Relaxed structures: R-3c GaF3(10-14) on P-4m2 InGaP2(100) [zincblende (110)]

2 cells of GaF3(10-14) on 3 of InGaP2(100), with [20-2-1] along [011]; the film is strained by +1.6% and −2.1% in the plane and +0.0% along its normal. The learned potential PET-MAD placed the film on the substrate, for up to three pairs of terminations. DFT then relaxed up to 6 Å on each side of the interface, with the rest of the substrate held and the rest of the film rigid, and the same atoms of each slab alone.

The interface (84 F, 46 Ga, 18 In and 36 P atoms), relaxed in r2SCAN+rVV10:
184
Lattice="3.9847 5.7092 0 -7.9693 5.7092 0 0 0 56" pbc="T T F"
P -1.998 3.951 7.189
P 1.987 3.951 7.189
P -1.998 9.66 7.189
In -3.991 5.305 7.756
In -0.006 5.305 7.756
In -3.991 11.014 7.756
P 0.001 1.534 9.329
Ga -1.99 2.845 9.3
P -3.984 7.243 9.329
P 0.001 7.243 9.329
Ga -5.975 8.554 9.3
Ga -1.99 8.554 9.3
P -1.993 4.134 11.329
P 1.992 4.134 11.329
P -1.993 9.843 11.329
In -3.984 5.697 11.361
In 0.001 5.697 11.361
In -3.984 11.406 11.361
P 0 1.548 13.33
Ga -1.992 2.855 13.33
Ga 1.992 2.855 13.33
P -3.985 7.257 13.33
P 0 7.257 13.33
Ga -1.992 8.564 13.33
In 0 0 15.322
P -1.992 4.161 15.322
P 1.992 4.161 15.322
In -3.985 5.709 15.322
In 0 5.709 15.322
P -1.992 9.87 15.322
P 0 1.548 17.315
Ga -1.992 2.855 17.315
Ga 1.992 2.855 17.315
P -3.985 7.257 17.315
P 0 7.257 17.315
Ga -1.992 8.564 17.315
In 0 0 19.307
P -1.992 4.161 19.307
P 1.992 4.161 19.307
In -3.985 5.709 19.307
In 0 5.709 19.307
P -1.992 9.87 19.307
P 0 1.548 21.299
Ga -1.992 2.855 21.299
Ga 1.992 2.855 21.299
P -3.985 7.257 21.299
P 0 7.257 21.299
Ga -1.992 8.564 21.299
In 0 0 23.292
P -1.992 4.161 23.292
P 1.992 4.161 23.292
In -3.985 5.709 23.292
In 0 5.709 23.292
P -1.992 9.87 23.292
P 0.001 7.274 25.238
Ga -5.968 8.502 25.242
Ga -1.991 8.562 25.238
Ga -2.004 2.872 25.279
P -0.023 1.509 25.362
P -3.965 7.219 25.361
P 1.962 4.114 27.192
P -1.984 4.219 27.25
In 0.032 5.732 27.225
P -1.942 9.92 27.17
In -4.003 11.328 27.386
In -3.966 5.777 27.501
Ga -2.024 2.615 28.946
Ga -1.782 8.394 28.934
Ga 1.914 2.771 29.108
P 0.079 7.044 29.301
P -0.027 1.421 29.466
P -3.952 7.465 29.502
F -5.313 4.182 30.231
F 1.804 4.224 30.477
F -1.865 3.189 30.895
F -1.587 7.038 31.319
Ga -0.968 1.706 31.743
Ga -3.292 7.186 31.827
F -3.746 5.32 31.921
F 1.439 6.342 31.885
F 0.55 2.781 32.115
Ga -5.207 4.179 32.065
Ga 0.938 4.592 32.075
F -2.906 9.153 32.063
F -0.108 0.291 32.77
F -0.703 4.966 32.804
F -4.845 7.708 32.829
F -0.191 8.62 32.856
F -1.648 2.375 33.457
F -5.707 5.238 33.513
F 1.941 4.279 33.584
F -2.429 6.953 33.636
F 1.148 1.788 34.532
Ga -3.194 2.746 34.474
F -2.821 4.566 34.456
Ga -7.284 5.678 34.469
Ga -1.336 5.698 34.47
F 0.275 6.661 34.482
Ga -5.241 8.494 34.503
F -3.703 9.552 34.519
F -0.359 4.322 35.402
F 3.102 6.093 35.408
F -4.362 7.129 35.44
F -0.817 8.921 35.425
F -2.311 2.527 36.106
F 2.16 3.604 36.112
F -6.336 5.371 36.089
F -1.826 6.435 36.132
Ga -1.421 1.164 37.047
F 0.128 2.2 37.047
Ga -5.405 4.019 37.047
Ga 0.571 4.019 37.046
F -3.857 5.055 37.047
F 1.017 5.836 37.048
Ga -3.414 6.873 37.046
F -2.968 8.691 37.048
F -1.005 4.437 38.005
F 3.48 5.51 38.001
F -4.99 7.292 38.005
F -0.505 8.364 38.001
F -1.987 1.957 38.678
F 1.5 3.74 38.677
F -5.971 4.811 38.678
F -2.485 6.595 38.677
F 0.868 1.341 39.636
F -3.117 4.195 39.636
Ga -1.57 5.233 39.635
F -0.021 6.268 39.635
Ga -5.554 8.087 39.635
Ga 0.422 8.087 39.634
F -4.006 9.123 39.635
Ga -3.563 10.941 39.634
F -0.654 3.869 40.589
F 2.831 5.651 40.593
F -4.639 6.723 40.589
F -1.154 8.506 40.593
F -2.634 2.099 41.265
F 1.849 3.17 41.266
F -6.618 4.954 41.265
F -2.136 6.025 41.266
F -0.17 1.773 42.223
Ga 0.273 3.591 42.222
F -4.155 4.628 42.223
F 0.719 5.409 42.224
Ga -3.712 6.446 42.222
Ga 2.266 6.446 42.223
F -3.266 8.264 42.224
Ga -1.719 9.301 42.223
F -1.303 4.01 43.181
F 3.182 5.083 43.177
F -5.288 6.865 43.181
F -0.803 7.937 43.177
F 1.182 3.319 43.866
F -2.803 6.173 43.866
F 1.723 7.228 43.866
F -2.262 10.082 43.866
F 0.558 0.915 44.776
F -3.426 3.77 44.776
Ga -1.883 4.828 44.804
F -0.31 5.834 44.771
Ga -5.868 7.683 44.804
Ga 0.149 7.652 44.803
F -4.295 8.689 44.771
Ga -3.835 10.507 44.803
F -1.031 3.438 45.732
F 2.542 5.148 45.726
F -5.015 6.293 45.732
F -1.443 8.003 45.726
F 1.553 2.741 46.484
F -2.432 5.596 46.484
F 1.038 7.367 46.486
F -2.947 10.222 46.486
F -0.433 1.328 47.204
F -4.417 4.182 47.204
F 0.383 5.008 47.227
F -3.602 7.862 47.227
Ga -0.069 3.182 47.325
Ga -4.054 6.037 47.325
Ga 2.001 5.982 47.323
Ga -1.983 8.836 47.323
F -0.948 3.314 48.809
F 2.466 5.185 48.787
F -4.933 6.169 48.809
F -1.518 8.04 48.787

The strained slab of R-3c GaF3(10-14) alone (84 F and 28 Ga atoms), relaxed in r2SCAN+rVV10:
112
Lattice="3.9847 5.7092 0 -7.9693 5.7092 0 0 0 32" pbc="T T F"
F 1.706 4.231 6.889
F -5.536 5.151 6.889
F -1.695 2.47 7.036
F -2.039 7.058 7.034
Ga -1.172 1.604 8.439
Ga -5.126 4.42 8.4
Ga 0.891 4.382 8.403
Ga -3.041 7.233 8.434
F 0.456 2.553 8.507
F -3.522 5.42 8.522
F 1.288 6.228 8.522
F -2.708 9.093 8.505
F -0.195 0.198 9.234
F -4.166 3.04 9.244
F -0.722 4.842 9.249
F -4.69 7.686 9.237
F -1.684 2.405 10.049
F 1.864 4.125 9.988
F -5.688 5.266 9.982
F -2.119 6.998 10.042
F 1.161 1.727 10.947
Ga -3.293 2.77 10.937
Ga -7.275 5.621 10.915
Ga -1.258 5.595 10.937
Ga -5.242 8.448 10.915
F -3.701 9.507 10.946
F -2.832 4.588 10.964
F 0.289 6.65 10.956
F -0.331 4.242 11.853
F 3.11 6.055 11.856
F -4.311 7.101 11.85
F -0.887 8.913 11.853
F 2.155 3.544 12.547
F -6.331 5.344 12.549
F -2.36 2.493 12.574
F -1.818 6.397 12.573
Ga -1.418 1.132 13.495
F 0.131 2.167 13.495
Ga -5.402 3.986 13.495
Ga 0.574 3.986 13.494
F -3.853 5.022 13.495
F 1.02 5.804 13.496
Ga -3.411 6.841 13.494
F -2.964 8.658 13.496
F 3.483 5.477 14.45
F -0.502 8.332 14.45
F -1.002 4.405 14.453
F -4.986 7.26 14.453
F -1.983 1.924 15.126
F 1.503 3.707 15.125
F -5.968 4.779 15.126
F -2.481 6.562 15.125
F 0.871 1.308 16.084
F -3.113 4.163 16.084
Ga -1.567 5.2 16.083
F -0.018 6.236 16.083
Ga -5.551 8.055 16.083
Ga 0.425 8.054 16.082
F -4.002 9.091 16.083
Ga -3.56 10.909 16.082
F -0.651 3.836 17.038
F 2.834 5.619 17.041
F -4.635 6.691 17.038
F -1.151 8.473 17.041
F -2.63 2.067 17.713
F 1.852 3.138 17.714
F -6.615 4.921 17.713
F -2.132 5.993 17.714
F -0.167 1.74 18.671
Ga 0.276 3.559 18.67
F -4.151 4.595 18.671
F 0.722 5.377 18.672
Ga -3.709 6.413 18.67
Ga 2.269 6.414 18.671
F -3.262 8.231 18.672
Ga -1.716 9.268 18.671
F -1.3 3.978 19.629
F 3.185 5.05 19.626
F -5.284 6.832 19.629
F -0.8 7.905 19.626
F 1.185 3.286 20.314
F -2.8 6.141 20.314
F 1.726 7.195 20.315
F -2.259 10.05 20.315
F 0.562 0.883 21.225
F -3.423 3.737 21.225
F -0.307 5.801 21.22
F -4.292 8.656 21.22
Ga -1.88 4.795 21.252
Ga -5.864 7.65 21.252
Ga 0.153 7.62 21.251
Ga -3.832 10.474 21.251
F -1.027 3.405 22.181
F 2.545 5.115 22.174
F -5.012 6.26 22.181
F -1.44 7.97 22.174
F 1.556 2.708 22.932
F -2.428 5.563 22.932
F 1.041 7.335 22.934
F -2.943 10.189 22.934
F -0.429 1.295 23.652
F -4.414 4.15 23.652
F 0.386 4.975 23.675
F -3.598 7.83 23.675
Ga -0.066 3.149 23.774
Ga 2.005 5.949 23.771
Ga -4.051 6.004 23.774
Ga -1.98 8.804 23.771
F 2.469 5.152 25.236
F -1.515 8.007 25.236
F -0.945 3.282 25.257
F -4.93 6.137 25.257

The interface (84 F, 46 Ga, 18 In and 36 P atoms), relaxed in r2SCAN+rVV10:
184
Lattice="3.9847 5.7092 0 -7.9693 5.7092 0 0 0 56" pbc="T T F"
P -0.005 1.449 7.071
P -3.989 7.159 7.071
P -0.005 7.159 7.071
Ga -1.996 2.497 7.766
Ga -5.981 8.206 7.766
Ga -1.996 8.206 7.766
In 0.002 0.016 9.208
In -3.983 5.725 9.208
In 0.002 5.725 9.208
P -1.992 4.179 9.383
P 1.992 4.179 9.383
P -1.992 9.888 9.383
P 0.002 1.523 11.292
P -3.983 7.232 11.292
P 0.002 7.232 11.292
Ga -1.99 2.837 11.357
Ga -5.975 8.547 11.357
Ga -1.99 8.547 11.357
In 0 0 13.315
P -1.992 4.161 13.315
P 1.992 4.161 13.315
In -3.985 5.709 13.315
In 0 5.709 13.315
P -1.992 9.87 13.315
P 0 1.548 15.307
Ga -1.992 2.855 15.307
Ga 1.992 2.855 15.307
P -3.985 7.257 15.307
P 0 7.257 15.307
Ga -1.992 8.564 15.307
In 0 0 17.3
P -1.992 4.161 17.3
P 1.992 4.161 17.3
In -3.985 5.709 17.3
In 0 5.709 17.3
P -1.992 9.87 17.3
P 0 1.548 19.292
Ga -1.992 2.855 19.292
Ga 1.992 2.855 19.292
P -3.985 7.257 19.292
P 0 7.257 19.292
Ga -1.992 8.564 19.292
In 0 0 21.285
P -1.992 4.161 21.285
P 1.992 4.161 21.285
In -3.985 5.709 21.285
In 0 5.709 21.285
P -1.992 9.87 21.285
P 0 1.548 23.277
Ga -1.992 2.855 23.277
Ga 1.992 2.855 23.277
P -3.985 7.257 23.277
P 0 7.257 23.277
Ga -1.992 8.564 23.277
P 1.979 4.181 25.19
In -3.966 5.641 25.228
In -0.006 0.005 25.264
P -1.964 4.124 25.335
In -0.013 5.739 25.274
P -2.01 9.831 25.348
Ga -5.932 8.554 27.112
P -3.998 7.184 27.212
P 0 1.583 27.256
P 0.023 7.277 27.295
Ga -1.989 2.872 27.423
Ga -2.023 8.477 27.381
In -4.04 11.148 28.9
In 0.202 5.392 28.95
P 2.089 3.829 29.149
In -4.073 5.56 29.109
P -1.976 4.274 29.465
P -2.034 9.731 29.481
F 0.873 6.978 30.352
F -3.965 7.038 30.729
F 0.078 0.204 31.068
F 0.461 4.252 31.326
Ga -2.999 10.153 31.824
Ga -1.257 4.242 31.87
F -0.884 6.231 32.043
F -4.613 9.14 32.001
F -1.674 2.401 32.096
F -5.45 5.539 32.099
Ga 0.825 6.955 32.153
Ga -5.024 7.357 32.179
F -2.12 8.759 32.842
F 1.288 2.016 32.874
F -2.815 4.774 32.872
F 1.823 5.676 32.969
F 0.279 8.018 33.572
F -3.595 10.844 33.582
F -0.343 4.043 33.657
F -4.056 7.026 33.697
Ga 0.685 2.767 34.547
Ga -1.297 8.437 34.535
F -0.797 1.634 34.561
F 2.302 3.722 34.573
F -4.809 4.546 34.569
Ga -3.224 5.533 34.566
Ga 2.819 5.518 34.568
F -1.693 6.6 34.569
F -2.341 4.178 35.509
F 1.204 5.985 35.508
F -6.311 7.093 35.483
F -2.858 8.848 35.481
F -0.334 8.122 36.148
F 0.191 3.502 36.21
F 3.679 5.293 36.21
F -3.793 6.324 36.197
F -1.84 2.103 37.125
Ga -1.397 3.922 37.124
F -5.824 4.958 37.125
F -0.951 5.739 37.126
Ga -5.382 6.776 37.124
Ga 0.596 6.777 37.125
F -4.935 8.594 37.126
Ga -3.389 9.631 37.125
F 1.012 1.486 38.083
F -2.973 4.34 38.083
F 1.512 5.413 38.08
F -2.473 8.268 38.08
F -0.468 3.643 38.755
F -4.452 6.498 38.755
F 0.03 7.569 38.756
F -3.954 10.424 38.756
F -1.1 1.244 39.714
Ga 0.447 2.281 39.713
F 1.996 3.317 39.713
F -5.084 4.098 39.714
Ga -3.538 5.136 39.713
Ga 2.438 5.135 39.712
F -1.989 6.171 39.713
Ga -1.546 7.99 39.712
F -2.622 3.772 40.668
F 0.863 5.554 40.671
F -6.606 6.627 40.668
F -3.122 8.409 40.671
F -0.119 3.074 41.344
F 3.368 4.857 41.343
F -4.104 5.928 41.344
F -0.617 7.711 41.343
F -2.138 1.676 42.301
Ga -1.695 3.494 42.3
F -6.122 4.531 42.301
F -1.249 5.312 42.302
Ga -5.68 6.349 42.3
Ga 0.298 6.349 42.301
F -5.234 8.167 42.302
Ga -3.687 9.204 42.301
F 0.714 1.059 43.259
F -3.271 3.913 43.259
F 1.214 4.986 43.256
F -2.771 7.84 43.256
F -0.786 3.222 43.944
F -4.771 6.076 43.944
F -0.245 7.131 43.945
F -4.23 9.986 43.945
F 1.706 2.882 44.849
F -2.278 5.737 44.849
Ga 0.134 1.876 44.882
Ga -3.851 4.731 44.882
Ga 2.166 4.701 44.881
F 2.575 6.528 44.854
Ga -1.819 7.555 44.881
F -1.409 9.382 44.854
F -2.998 3.341 45.811
F 0.574 5.051 45.804
F -6.983 6.196 45.811
F -3.411 7.906 45.804
F -0.415 2.644 46.562
F 3.055 4.416 46.564
F -4.399 5.499 46.562
F -0.93 7.27 46.564
F -1.585 4.911 47.305
F 1.584 6.94 47.282
F -5.569 7.766 47.305
F -2.4 9.795 47.282
Ga -2.037 3.085 47.404
Ga -6.022 5.94 47.404
Ga 0.034 5.885 47.401
Ga -3.951 8.739 47.401
F -2.916 3.218 48.887
F 0.498 5.088 48.866
F -6.901 6.072 48.887
F -3.486 7.943 48.866
